Relaxed surfaces of SnGe4 (I41/a)

Miller indices refer to the conventional cell with roughly a = 9.2 Å, c = 5.8 Å. A slab's termination, or an adsorbate's site, needn't be the most stable one. Unless it was free, the lattice is the bulk crystal's, which may come from another functional.

A (211) slab (32 Ge and 8 Sn atoms), relaxed in r2SCAN+rVV10:
40
Lattice="7.1399 0 0 3.554 10.3148 0 0 0 25.3756" pbc="T T F"
Ge 8.442 6.052 6.631
Ge 4.767 0.087 6.755
Sn 1.227 2.012 7.723
Ge 4.782 4.159 7.724
Ge 6.21 6.12 7.747
Ge 4.864 8.127 7.718
Sn 9.376 8.215 7.939
Ge 6.202 10.131 8.05
Ge 5.766 1.957 8.088
Ge 2.376 4.362 8.118
Sn 5.879 6.183 10.475
Ge 5.925 10.238 10.539
Ge 6.071 1.997 10.573
Ge 2.316 4.247 10.608
Ge 9.455 8.268 10.606
Ge 3.588 10.244 11.299
Sn 3.571 2.087 11.447
Ge 7.151 4.04 11.428
Ge 3.436 6.256 11.462
Ge 7.153 8.312 11.476
Ge 7.111 4.06 13.899
Ge 3.687 6.116 13.914
Ge 7.113 8.332 13.947
Sn 3.553 10.285 13.929
Ge 3.535 2.129 14.076
Ge 4.639 0.06 14.803
Ge 1.199 2.135 14.837
Ge 4.809 4.104 14.77
Ge 4.808 8.125 14.767
Sn 8.385 6.189 14.9
Ge 4.944 0.1 17.288
Ge 0.922 2.241 17.326
Ge 4.748 8.01 17.258
Sn 4.888 4.157 17.437
Ge 8.054 6.252 17.628
Sn 2.343 0.046 17.652
Ge 2.26 4.245 17.657
Ge 9.482 8.213 17.652
Ge 5.943 1.971 18.621
Ge 5.822 6.32 18.745

A (110) slab (16 Ge and 4 Sn atoms), relaxed in r2SCAN+rVV10:
20
Lattice="5.8427 0 0 2.9214 6.5149 0 0 0 26.5319" pbc="T T F"
Ge 3.904 5.276 7.064
Ge 6.228 0.939 8.07
Sn 1.728 3.479 8.221
Ge 5.659 5.245 8.968
Ge 4.236 0.682 9.548
Ge 3.007 2.645 10.4
Ge 4.512 4.49 11.013
Sn 8.751 6.506 11.6
Ge 1.558 2.007 12.28
Ge 5.954 3.898 12.897
Ge 7.192 5.874 13.635
Ge 2.824 1.251 14.252
Sn 4.396 3.266 14.932
Ge 2.792 5.282 15.519
Ge 1.375 0.612 16.132
Ge 5.988 2.576 16.984
Ge 7.487 4.527 17.564
Sn 5.575 6.293 18.311
Ge 3.997 2.318 18.462
Ge 3.4 4.497 19.468

A (100) slab (24 Ge and 6 Sn atoms), relaxed in r2SCAN+rVV10 with the first 10 atoms held:
30
Lattice="5.8427 0 0 0 9.2135 0 0 0 27.1329" pbc="T T F"
Ge 2.82 2.721 11.747
Ge 1.562 7.327 11.747
Ge 4.281 0.967 12.666
Ge 0.101 5.574 12.666
Ge 1.36 3.639 13.5
Ge 3.022 8.246 13.5
Ge 5.742 1.886 14.419
Ge 4.483 6.493 14.419
Sn 1.461 0 15.386
Sn 2.921 4.607 15.386
Ge 3.43 2.807 7.797
Ge 0.952 7.414 7.797
Ge 2.611 0.383 7.855
Ge 1.771 4.989 7.855
Ge 5.753 3.504 8.763
Ge 4.472 8.111 8.763
Ge 1.588 1.879 9.749
Ge 2.794 6.486 9.749
Sn 4.398 4.591 10.775
Sn 5.826 9.198 10.775
Ge 4.507 2.734 16.344
Ge 5.718 7.34 16.344
Ge 3.054 0.994 17.288
Ge 1.328 5.601 17.288
Ge 5.786 3.714 18.212
Ge 4.439 8.321 18.212
Ge 1.742 2.163 19.061
Ge 2.64 6.77 19.061
Sn 3.599 4.229 19.875
Sn 0.783 8.836 19.875

A (121) slab (32 Ge and 8 Sn atoms), relaxed in r2SCAN+rVV10:
40
Lattice="7.1399 0 0 -3.554 10.3148 0 0 0 27.3654" pbc="T T F"
Ge 3.187 1.843 7.268
Ge 3.654 9.098 7.342
Ge 1.065 5.316 8.141
Ge -1.27 10.046 8.067
Sn 3.323 6.721 8.506
Sn 5.706 1.974 8.815
Ge 1.3 2.849 8.768
Ge 2.459 9.685 9.528
Ge 0.134 8.885 9.671
Ge 0.015 6.463 10.064
Ge 4.829 5.785 10.505
Ge 4.71 3.341 10.896
Ge 2.352 2.584 11.039
Sn -1.132 10.303 11.559
Ge 3.531 9.432 11.725
Ge 3.707 7.048 12.309
Sn 1.208 6.193 12.426
Ge 1.122 3.607 12.881
Ge 5.933 2.804 12.987
Ge 5.902 0.384 13.475
Ge 0.059 9.921 13.89
Ge 0.027 7.501 14.378
Ge -2.302 6.699 14.484
Sn 4.753 4.112 14.939
Ge 2.254 3.257 15.057
Ge 2.43 0.874 15.64
Sn 7.092 0.003 15.806
Ge 3.609 7.722 16.326
Ge 1.251 6.964 16.469
Ge 1.132 4.521 16.86
Ge -1.194 3.842 17.302
Ge 5.826 1.42 17.695
Ge 3.502 0.62 17.837
Sn 0.255 8.331 18.55
Ge -2.48 7.457 18.597
Sn 2.638 3.585 18.859
Ge 4.896 4.989 19.225
Ge 0.09 0.26 19.299
Ge 2.306 1.207 20.023
Ge 2.774 8.463 20.097

A (001) slab (64 Ge and 16 Sn atoms), relaxed in r2SCAN+rVV10 with the first 30 atoms held:
80
Lattice="9.2135 0 0 0 18.427 0 0 0 25.9655" pbc="T T F"
Ge 3.639 2.721 11.522
Ge 5.574 6.493 11.522
Ge 3.639 11.934 11.522
Ge 5.574 15.706 11.522
Sn 0 4.607 11.623
Sn 0 13.82 11.623
Ge 7.327 0.967 11.724
Ge 1.886 8.246 11.724
Ge 7.327 10.181 11.724
Ge 1.886 17.46 11.724
Ge 2.721 0.967 12.983
Ge 6.493 8.246 12.983
Ge 2.721 10.181 12.983
Ge 6.493 17.46 12.983
Sn 4.607 4.607 13.084
Sn 4.607 13.82 13.084
Ge 8.246 2.721 13.185
Ge 0.967 6.493 13.185
Ge 8.246 11.934 13.185
Ge 0.967 15.706 13.185
Ge 0.967 1.886 14.443
Ge 8.246 7.327 14.443
Ge 0.967 11.1 14.443
Ge 8.246 16.541 14.443
Sn 4.607 0 14.544
Sn 4.607 9.213 14.544
Ge 6.493 3.639 14.645
Ge 2.721 5.574 14.645
Ge 6.493 12.853 14.645
Ge 2.721 14.788 14.645
Ge 6.326 7.792 6.921
Ge 2.888 10.635 6.921
Ge 0.663 5.753 7.38
Ge 8.55 12.674 7.38
Sn 5.2 5.468 7.738
Sn 4.013 12.959 7.738
Ge 9.104 3.454 8.089
Ge 0.109 14.973 8.089
Sn 4.607 0 8.325
Ge 1.516 1.633 8.501
Ge 8.196 7.254 8.525
Sn 4.607 9.213 8.536
Ge 1.018 11.173 8.525
Ge 7.698 16.794 8.501
Ge 6.677 3.521 8.799
Ge 2.722 5.574 8.803
Ge 6.491 12.853 8.803
Ge 2.536 14.906 8.799
Sn 0 0 10.062
Ge 1.913 3.623 10.058
Ge 7.331 5.586 10.111
Sn 0 9.213 10.052
Ge 1.883 12.841 10.111
Ge 7.301 14.804 10.058
Ge 5.528 1.755 10.194
Ge 3.628 7.406 10.24
Ge 5.585 11.021 10.24
Ge 3.685 16.672 10.194
Sn 0 0 16.024
Ge 1.782 3.608 15.998
Ge 7.389 5.549 15.965
Ge 1.824 12.878 15.965
Ge 7.431 14.819 15.998
Ge 5.574 1.919 16.096
Sn 0 9.213 16.084
Ge 3.64 16.508 16.096
Ge 3.53 7.367 16.209
Ge 5.684 11.06 16.209
Ge 5.897 7.353 16.791
Ge 3.317 11.074 16.791
Ge 3.444 2.204 17.233
Ge 5.77 16.223 17.233
Sn 0.501 5.569 17.343
Sn 8.713 12.858 17.343
Ge 6.997 0.454 17.407
Ge 2.216 17.973 17.407
Ge 2.202 8.919 17.695
Ge 7.012 9.508 17.695
Ge 3.46 0.672 19.175
Ge 5.753 17.755 19.175

A (101) slab (48 Ge and 12 Sn atoms), relaxed in r2SCAN+rVV10 with the first 24 atoms held:
60
Lattice="7.1399 0 0 -2.3906 14.0783 0 0 0 29.0827" pbc="T T F"
Sn 1.179 5.034 12.074
Sn -0.016 12.073 12.074
Ge 1.143 0.301 12.383
Ge -0.052 7.34 12.383
Ge 4.786 6.752 12.999
Ge 3.591 13.791 12.999
Sn 4.749 2.019 13.308
Sn 3.554 9.058 13.308
Ge 2.269 1.645 14.109
Ge 1.074 8.684 14.109
Ge 1.133 3.807 14.403
Ge -0.062 10.846 14.403
Ge 5.951 3.472 15.145
Ge 4.756 10.512 15.145
Ge 4.727 5.599 15.172
Ge 3.531 12.638 15.172
Ge 2.405 5.265 15.913
Ge 1.21 12.304 15.913
Ge 2.464 0.388 16.208
Ge 1.269 7.427 16.208
Sn 7.124 0.013 17.008
Sn 5.929 7.053 17.008
Ge 5.892 2.32 17.317
Ge 4.697 9.359 17.317
Sn 4.017 3.157 7.129
Ge 1.565 11.405 7.65
Sn 0.135 0.104 7.946
Ge -0.455 4.409 7.976
Ge 2.047 4.825 8.033
Ge -0.618 12.08 8.5
Sn 5.68 6.71 8.866
Ge 3.059 6.921 8.966
Ge 2.43 13.47 9.052
Ge 2.05 9.253 9.255
Ge 3.608 1.628 9.354
Ge 1.231 1.319 10.107
Ge -0.121 8.559 10.242
Ge 0.022 3.486 10.273
Ge -1.394 10.629 10.284
Ge 4.782 3.18 10.935
Ge 3.44 10.289 11.014
Ge 3.684 5.459 11.157
Ge 2.457 12.495 11.288
Ge 3.571 1.754 17.9
Ge 2.366 8.753 18.007
Sn 2.492 4.104 18.249
Sn 1.211 11.182 18.378
Ge -0.007 3.668 18.975
Ge -1.334 10.637 19.105
Ge 6.024 5.815 19.358
Ge 4.494 12.776 19.371
Ge 3.662 0.714 20.146
Ge 3.763 5.28 20.246
Ge 2.82 7.675 20.288
Ge 1.11 0.465 20.408
Ge 0.202 7.685 20.366
Ge 2.275 12.467 20.535
Ge 6.577 2.193 20.838
Ge 5.396 9.107 21.064
Sn 4.189 2.938 21.864

A (231) slab (40 Ge and 10 Sn atoms), relaxed in r2SCAN+rVV10:
50
Lattice="7.1399 0 0 -1.1634 14.8353 0 0 0 25.4398" pbc="T T F"
Sn 3.505 5.008 7.06
Ge 1.91 14.665 7.198
Ge 2.642 7.662 7.512
Ge 1.537 3.537 8.019
Ge 6.035 11.591 8.153
Ge 1.199 1.126 8.447
Ge 0.498 7.304 8.526
Ge 1.053 12.762 8.507
Sn 5.585 0.382 8.7
Ge -0.172 5.01 8.936
Ge 4.612 4.404 9.461
Sn 6.027 9.208 9.458
Ge 3.537 8.226 9.781
Ge 4.853 12.888 9.918
Ge 2.555 12.057 10.277
Ge 4.651 2.152 10.44
Ge 2.292 1.416 10.701
Ge 3.737 6.094 11.003
Sn 1.208 5.31 11.25
Ge 2.375 9.825 11.281
Ge 0.052 9.247 11.848
Sn 1.228 13.851 11.804
Ge 5.89 13.043 12.156
Ge 1.095 2.867 12.264
Ge 5.915 2.073 12.552
Ge 0.046 7.008 12.887
Ge 4.865 6.214 13.176
Ge 6.047 10.873 13.284
Sn 3.569 10.065 13.636
Ge 4.745 14.669 13.591
Sn 4.752 3.771 14.19
Ge 2.423 14.092 14.158
Ge 2.224 2.987 14.437
Ge 3.669 7.665 14.739
Ge 1.31 6.929 15
Ge 2.242 11.86 15.163
Ge -0.056 11.029 15.522
Ge 2.424 0.855 15.659
Ge 1.348 4.677 15.979
Sn 5.91 14.708 15.982
Ge 6.133 4.071 16.503
Sn 0.375 8.699 16.74
Ge 5.462 1.777 16.914
Ge 3.744 11.155 16.933
Ge 4.762 7.956 16.993
Ge 5.902 12.326 17.287
Ge 4.423 5.545 17.421
Ge 3.319 1.419 17.928
Ge 2.887 9.252 18.242
Sn 2.455 4.073 18.38

A (301) slab (32 Ge and 8 Sn atoms), relaxed in r2SCAN+rVV10:
40
Lattice="9.2135 0 0 4.6067 9.9011 0 0 0 25.0009" pbc="T T F"
Ge 9.278 0.956 7.344
Ge 11.518 5.815 7.577
Sn 4.218 7.941 8.01
Ge 3.402 3.756 8.345
Ge 2.35 1.445 8.584
Sn 9.026 9.576 8.602
Ge 5.828 3.939 8.782
Ge 6.213 6.366 8.796
Ge 7.65 2.188 9.116
Ge 8.295 7.261 9.733
Ge 10.25 5.721 9.76
Ge 6.395 0.414 10.3
Ge 12.795 8.617 10.499
Sn 9.24 3.47 10.785
Ge 1.886 1.606 11.026
Sn 4.651 4.707 11.27
Ge 11.914 6.534 11.367
Ge 5.522 9.378 11.804
Ge 7.329 7.713 11.998
Ge 3.676 2.492 12.421
Ge 5.538 0.944 12.58
Ge 6.491 5.624 13.003
Ge 8.298 3.959 13.197
Ge 11.12 6.804 13.634
Sn 9.169 8.63 13.731
Ge 7.327 1.831 13.975
Sn 13.794 9.868 14.216
Ge 10.239 4.72 14.502
Ge 2.818 3.022 14.701
Ge 3.57 7.616 15.241
Ge 5.525 6.076 15.268
Ge 1.564 1.249 15.885
Ge 7.608 6.971 16.205
Ge 7.992 9.398 16.219
Ge 6.863 1.992 16.417
Sn 4.795 3.761 16.399
Ge 10.419 9.581 16.656
Sn 9.602 5.396 16.991
Ge 11.516 7.523 17.423
Ge 9.149 2.48 17.657

A (112) slab (64 Ge and 16 Sn atoms), relaxed in r2SCAN+rVV10:
80
Lattice="13.0298 0 0 0 14.2799 0 0 0 24.9426" pbc="T T F"
Sn 2.718 2.188 7.055
Sn 6.832 12.179 7.176
Ge 0.04 1.344 7.315
Ge 11.543 8.039 7.425
Ge 7.608 2.353 8.113
Ge 2.924 4.542 8.272
Ge 4.698 6.266 8.385
Ge 12.1 3.159 8.515
Ge 9.207 7.987 8.578
Ge 11.952 10.113 8.611
Ge 3.089 10.958 8.634
Ge 7.896 14.202 8.581
Ge 7.593 9.836 8.667
Ge 4.714 12.896 8.813
Ge 0.656 4.92 9.069
Ge 3.924 1.043 9.172
Ge 0.775 11.601 9.282
Ge 3.804 8.563 9.413
Sn 9.653 3.527 9.531
Sn 0.04 14.217 9.607
Sn 12.903 7.397 9.816
Ge 5.872 2.395 9.955
Sn 9.799 10.71 10.019
Ge 9.136 6.127 10.294
Ge 5.864 9.501 10.408
Ge 9.132 13.223 10.436
Ge 5.255 4.823 10.498
Ge 2.077 1.138 10.816
Ge 5.296 11.809 10.957
Ge 1.317 3.529 11.111
Ge 1.973 8.462 11.094
Ge 11.099 0.022 11.429
Ge 10.964 7.214 11.568
Ge 1.199 10.72 11.571
Ge 10.478 2.387 11.82
Ge 7.164 5.872 11.776
Ge 7.176 13.014 11.947
Sn 6.471 1.243 12.269
Sn 3.312 4.826 12.303
Ge 10.371 9.492 12.281
Sn 6.461 8.275 12.64
Ge 12.431 3.608 12.662
Sn 3.301 11.857 12.674
Ge 2.596 0.087 12.995
Ge 12.324 10.714 13.123
Ge 2.609 7.228 13.166
Ge 8.573 2.381 13.372
Ge 11.838 5.886 13.375
Ge 11.703 13.079 13.513
Ge 7.799 4.639 13.848
Ge 8.455 9.572 13.832
Ge 4.476 1.292 13.985
Ge 7.695 11.962 14.127
Ge 4.517 8.278 14.445
Ge 3.908 3.6 14.535
Ge 0.64 14.158 14.507
Ge 0.636 6.974 14.648
Sn 13.003 2.39 14.923
Ge 3.901 10.706 14.988
Sn 9.899 5.704 15.126
Sn 9.733 13.163 15.336
Sn 0.119 9.574 15.412
Ge 5.968 4.537 15.53
Ge 8.997 1.5 15.661
Ge 5.848 12.058 15.771
Ge 9.117 8.18 15.873
Ge 5.058 0.205 16.13
Ge 6.684 2.142 16.309
Ge 10.85 2.988 16.332
Ge 2.179 3.265 16.276
Ge 0.565 5.113 16.364
Ge 10.703 9.942 16.427
Ge 1.876 13.178 16.361
Ge 5.074 6.835 16.558
Ge 6.849 8.558 16.671
Ge 2.165 10.747 16.83
Ge 11.259 5.062 17.517
Ge 9.733 11.756 17.627
Sn 2.94 0.922 17.766
Sn 7.055 10.913 17.887

A (321) slab (40 Ge and 10 Sn atoms), relaxed in r2SCAN+rVV10:
50
Lattice="7.1399 0 0 1.1634 14.8353 0 0 0 25.8289" pbc="T T F"
Ge 7.11 8.349 7.295
Ge 7.476 12.935 7.337
Sn 3.533 10.299 7.753
Ge 0.86 10.578 8.216
Ge 5.306 12.209 8.241
Ge 3.719 6.109 8.579
Ge 4.971 8.218 8.61
Ge 3.5 1.833 8.907
Sn 1.116 6.456 8.915
Ge 7.098 4.058 9.118
Ge 4.677 4.013 9.348
Sn 8.092 14.626 9.543
Ge 1.221 2.104 9.928
Ge 4.64 13.135 10.375
Ge 1.346 10.776 10.649
Ge 4.615 0.45 10.662
Ge 4.756 8.754 11.036
Ge 2.317 12.971 11.111
Sn 5.956 11.072 11.466
Ge 1.157 6.813 11.569
Ge 2.422 8.906 11.791
Sn 4.754 4.773 11.95
Ge 5.98 7.074 12.334
Ge 1.1 2.785 12.374
Ge 2.241 4.937 12.741
Ge 4.883 0.817 13.088
Ge 6.024 2.969 13.455
Ge 2.307 13.515 13.495
Sn 2.37 0.981 13.879
Ge 5.866 11.683 14.038
Ge 7.13 13.776 14.26
Sn 2.331 9.517 14.363
Ge 5.97 7.618 14.718
Ge 3.531 11.835 14.793
Ge 2.509 5.304 15.167
Ge 6.941 9.813 15.18
Ge 3.648 7.454 15.454
Ge 5.903 3.65 15.901
Sn 7.335 5.964 16.286
Ge 2.447 1.741 16.481
Ge 7.166 1.696 16.711
Ge 3.624 3.921 16.922
Sn 7.172 14.133 16.914
Ge 3.316 12.371 17.219
Ge 4.568 14.48 17.25
Ge 2.981 8.38 17.588
Ge 7.427 10.012 17.613
Sn 4.755 10.29 18.076
Ge 0.812 7.654 18.492
Ge 1.177 12.24 18.534

A (132) slab (40 Ge and 10 Sn atoms), relaxed in r2SCAN+rVV10:
50
Lattice="7.1399 0 0 -2.3587 16.8365 0 0 0 22.7557" pbc="T T F"
Ge 6.03 0.689 6.567
Ge 1.346 3.805 6.772
Ge 3.25 10.194 6.896
Ge -1.266 13.795 6.862
Ge 6.318 2.916 7.563
Sn 1.385 6.328 7.658
Sn -1.539 11.273 7.678
Ge 1.585 16.772 7.662
Ge 3.468 7.905 7.783
Ge 0.933 14.472 7.775
Sn 6.974 0.061 9.052
Ge 2.218 3.48 9.138
Ge 4.824 14.172 9.143
Ge 2.381 0.975 9.229
Ge 2.404 10.823 9.191
Ge 2.506 13.307 9.193
Sn 4.77 4.161 9.292
Ge 4.864 6.8 9.424
Ge 0.057 10.118 9.45
Ge 0.017 7.654 9.51
Ge 1.16 4.208 11.248
Ge 3.552 0.174 11.283
Ge 5.912 0.92 11.335
Ge -1.266 13.446 11.272
Sn 1.217 14.356 11.3
Ge 1.244 6.665 11.421
Ge 5.995 3.377 11.508
Ge 3.604 7.412 11.472
Sn 3.58 10.065 11.455
Ge -1.076 10.976 11.484
Ge 4.78 16.767 13.246
Ge 2.292 0.786 13.332
Ge 4.74 14.304 13.306
Sn 2.386 3.424 13.463
Ge 4.775 6.61 13.527
Ge 4.938 4.105 13.617
Ge -0.027 10.25 13.612
Ge 2.291 11.115 13.562
Ge 2.393 13.599 13.565
Sn 0.181 7.524 13.703
Ge 3.864 9.949 14.981
Ge 1.329 16.517 14.973
Sn 5.771 1.258 15.097
Ge 3.212 7.65 15.093
Sn -0.804 13.149 15.077
Ge 0.838 4.67 15.193
Ge -1.077 10.627 15.894
Ge 1.547 14.228 15.86
Ge 5.809 3.78 15.984
Ge 1.126 6.897 16.189

A (210) slab (40 Ge and 10 Sn atoms), relaxed in r2SCAN+rVV10:
50
Lattice="5.8427 0 0 0 20.602 0 0 0 22.6396" pbc="T T F"
Ge 4.803 0.099 6.744
Ge 2.501 10.4 6.744
Ge 2.526 6.088 6.833
Ge 4.778 16.389 6.833
Ge 3.405 1.965 7.539
Ge 3.898 12.266 7.539
Ge 4.047 4.264 7.567
Sn 3.912 8.283 7.559
Ge 3.256 14.565 7.567
Sn 3.391 18.584 7.559
Ge 1.469 6.204 9.127
Ge 1.67 10.196 9.145
Ge 5.835 16.505 9.127
Ge 5.633 20.497 9.145
Ge 5.822 4.235 9.228
Ge 1.481 14.536 9.228
Sn 1.415 2.025 9.261
Ge 0.096 8.265 9.263
Sn 0.046 12.326 9.261
Ge 1.364 18.566 9.263
Ge 3.01 10.282 11.237
Ge 4.294 20.583 11.237
Ge 4.507 4.054 11.337
Sn 2.932 6.181 11.32
Ge 4.507 8.308 11.302
Ge 2.796 14.355 11.337
Sn 4.371 16.482 11.32
Ge 2.796 18.609 11.302
Ge 3.01 2.079 11.402
Ge 4.294 12.38 11.402
Sn 0.046 0.035 13.378
Ge 0.096 4.096 13.377
Ge 5.822 8.126 13.412
Sn 1.415 10.336 13.378
Ge 1.364 14.397 13.377
Ge 1.481 18.427 13.412
Ge 1.67 2.165 13.495
Ge 1.469 6.157 13.513
Ge 5.633 12.466 13.495
Ge 5.835 16.458 13.513
Ge 3.898 0.095 15.101
Sn 3.912 4.078 15.081
Ge 4.047 8.097 15.073
Ge 3.405 10.396 15.101
Sn 3.391 14.379 15.081
Ge 3.256 18.398 15.073
Ge 2.526 6.273 15.807
Ge 4.778 16.574 15.807
Ge 2.501 1.961 15.896
Ge 4.803 12.262 15.896

A (310) slab (64 Ge and 16 Sn atoms), relaxed in r2SCAN+rVV10:
80
Lattice="5.8427 0 0 0 29.1356 0 0 0 25.9342" pbc="T T F"
Sn 0.605 0.802 7.371
Ge 1.637 23.059 7.389
Ge 4.245 8.695 7.546
Ge 3.624 13.228 7.881
Ge 1.364 27.426 8.114
Sn 4.321 4.258 8.264
Ge 3.155 10.851 8.304
Ge 0.591 25.117 8.307
Ge 5.703 16.438 8.444
Ge 3.211 6.713 8.637
Ge 0.405 21.279 8.619
Ge 2.595 2.141 8.89
Sn 1.166 18.775 8.85
Ge 1.586 14.611 9.159
Ge 4.464 0.532 9.291
Ge 3.373 27.469 9.445
Ge 5.654 12.874 9.451
Ge 1.205 10.846 9.745
Sn 5.574 8.66 9.929
Sn 2.777 23.36 9.886
Ge 4.566 25.36 9.86
Ge 1.382 6.588 10.258
Ge 4.459 21.253 10.283
Ge 5.801 4.575 10.533
Ge 3.19 19.12 10.524
Ge 4.474 16.977 10.676
Ge 1.389 2.615 10.985
Ge 2.765 15.2 11.237
Ge 5.768 0.699 11.354
Sn 1.562 27.765 11.472
Sn 4.252 13.1 11.649
Ge 2.558 11.035 11.849
Ge 0.026 25.626 11.929
Ge 4.078 9.083 12.062
Ge 1.395 23.593 12.114
Ge 2.89 6.945 12.208
Ge 0.124 21.497 12.26
Ge 1.611 19.506 12.457
Ge 4.446 5.034 12.568
Sn 0.01 17.435 12.877
Sn 2.932 2.96 13.057
Ge 1.525 15.361 13.366
Ge 4.532 0.889 13.478
Ge 5.812 13.45 13.726
Ge 3.045 28.033 13.675
Ge 4.316 25.937 13.82
Ge 1.157 11.312 13.872
Ge 2.947 23.905 14.005
Ge 5.48 9.36 14.086
Sn 1.33 7.295 14.285
Sn 4.484 21.766 14.462
Ge 2.847 19.696 14.58
Ge 5.686 5.195 14.698
Ge 4.31 17.78 14.95
Ge 1.552 3.418 15.258
Ge 0.269 1.275 15.411
Ge 2.879 15.82 15.402
Ge 4.303 13.807 15.676
Ge 1.538 28.278 15.651
Sn 2.652 11.735 16.005
Sn 5.699 26.17 16.048
Ge 1.645 24.171 16.074
Ge 4.127 9.549 16.189
Ge 2.733 7.521 16.483
Ge 0.452 22.061 16.489
Ge 1.542 19.863 16.643
Ge 4.508 5.784 16.775
Ge 5.517 18.254 17.044
Sn 4.087 1.619 17.084
Ge 0.29 13.682 17.297
Ge 3.327 28.251 17.315
Ge 2.782 3.957 17.49
Ge 0.234 9.544 17.631
Ge 3.512 24.413 17.627
Sn 1.399 16.137 17.67
Ge 4.285 22.104 17.82
Ge 0.703 7.167 18.054
Ge 1.323 11.7 18.388
Ge 4.558 26.471 18.545
Sn 3.526 19.593 18.563

A (501) slab (48 Ge and 12 Sn atoms), relaxed in r2SCAN+rVV10:
60
Lattice="9.2135 0 0 4.6067 15.3161 0 0 0 24.5333" pbc="T T F"
Ge 9.323 5.33 7.247
Ge 5.692 8.476 8.126
Ge 5.821 10.946 8.073
Sn 8.229 14.281 8.057
Ge 3.236 8.094 8.239
Ge 6.465 1.976 8.272
Ge 8.214 11.585 8.401
Sn 9.034 2.885 8.53
Ge 2.415 5.736 8.451
Ge 12.96 13.229 8.519
Ge 10.614 9.985 8.633
Ge 10.843 14.894 8.578
Ge 7.566 6.753 8.776
Sn 4.539 4.017 9.044
Ge 1.778 0.938 9.099
Ge 11.999 11.496 10.038
Sn 9.263 8.25 10.156
Ge 5.313 14.302 10.184
Ge 6.453 5.284 10.426
Ge 3.435 2.13 10.514
Ge 7.356 12.872 10.546
Sn 4.669 9.701 10.555
Ge 5.57 0.878 10.76
Ge 11.118 6.449 10.796
Ge 8.236 3.646 10.962
Ge 6.644 10.922 11.904
Ge 3.65 7.677 12.025
Sn 9.302 13.995 12.003
Ge 10.092 4.672 12.147
Ge 7.288 1.816 12.273
Ge 11.139 12.107 12.261
Ge 8.334 9.251 12.386
Ge 5.563 6.246 12.508
Sn 13.732 15.244 12.531
Ge 2.57 3.001 12.629
Ge 10.191 10.277 13.572
Ge 7.309 7.474 13.738
Ge 12.857 13.045 13.773
Ge 1.857 1.051 13.988
Sn 4.544 4.222 13.978
Ge 5.778 11.793 14.019
Ge 2.76 8.639 14.107
Ge 8.507 14.938 14.349
Sn 9.164 5.673 14.377
Ge 6.428 2.427 14.495
Ge 7.435 12.985 15.434
Sn 4.675 9.906 15.49
Ge 10.861 7.17 15.758
Ge 7.813 3.938 15.9
Ge 5.467 0.694 16.014
Sn 9.393 11.038 16.004
Ge 12.191 14.345 15.955
Ge 1 2.338 16.133
Ge 6.798 8.187 16.083
Ge 5.978 5.829 16.295
Ge 11.962 11.947 16.261
Ge 3.521 5.447 16.407
Ge 3.392 2.977 16.46
Sn 5.591 14.958 16.476
Ge 9.104 8.593 17.286

A (130) slab (32 Ge and 8 Sn atoms), relaxed in r2SCAN+rVV10:
40
Lattice="5.8427 0 0 2.9214 14.5678 0 0 0 24.5922" pbc="T T F"
Sn 1.637 4.517 6.871
Ge 3.994 12.478 7.022
Ge 5.128 2.268 7.48
Ge 3.68 6.435 7.694
Ge 2.232 10.852 7.814
Sn 2.918 14.492 8.508
Ge 3.06 2.942 8.619
Ge 2.908 8.617 8.592
Ge 5.851 11.67 8.557
Ge 5.865 5.817 8.65
Ge 1.581 1.535 10.026
Ge 4.501 4.313 10.111
Ge 7.18 7.374 10.051
Ge 7.123 13.142 10.108
Sn 4.47 10.116 10.177
Ge 5.974 2.92 11.498
Ge 2.771 11.698 11.51
Ge 5.716 14.562 11.505
Sn 2.905 5.844 11.57
Ge 6.002 8.68 11.757
Ge 4.223 13.172 12.835
Sn 4.398 1.44 13.023
Ge 1.329 4.364 13.094
Ge 4.508 7.289 13.087
Ge 7.454 10.154 13.082
Sn 5.755 11.735 14.416
Ge 2.802 2.971 14.481
Ge 3.102 8.709 14.484
Ge 3.045 14.478 14.541
Ge 5.722 5.749 14.566
Ge 1.439 1.467 15.942
Ge 4.244 4.342 15.973
Ge 4.374 10.181 16.035
Ge 7.317 13.234 16
Sn 7.307 7.36 16.084
Ge 7.993 10.999 16.778
Ge 3.624 0.849 16.899
Ge 2.175 5.016 17.113
Ge 6.231 9.373 17.57
Sn 5.666 2.767 17.721
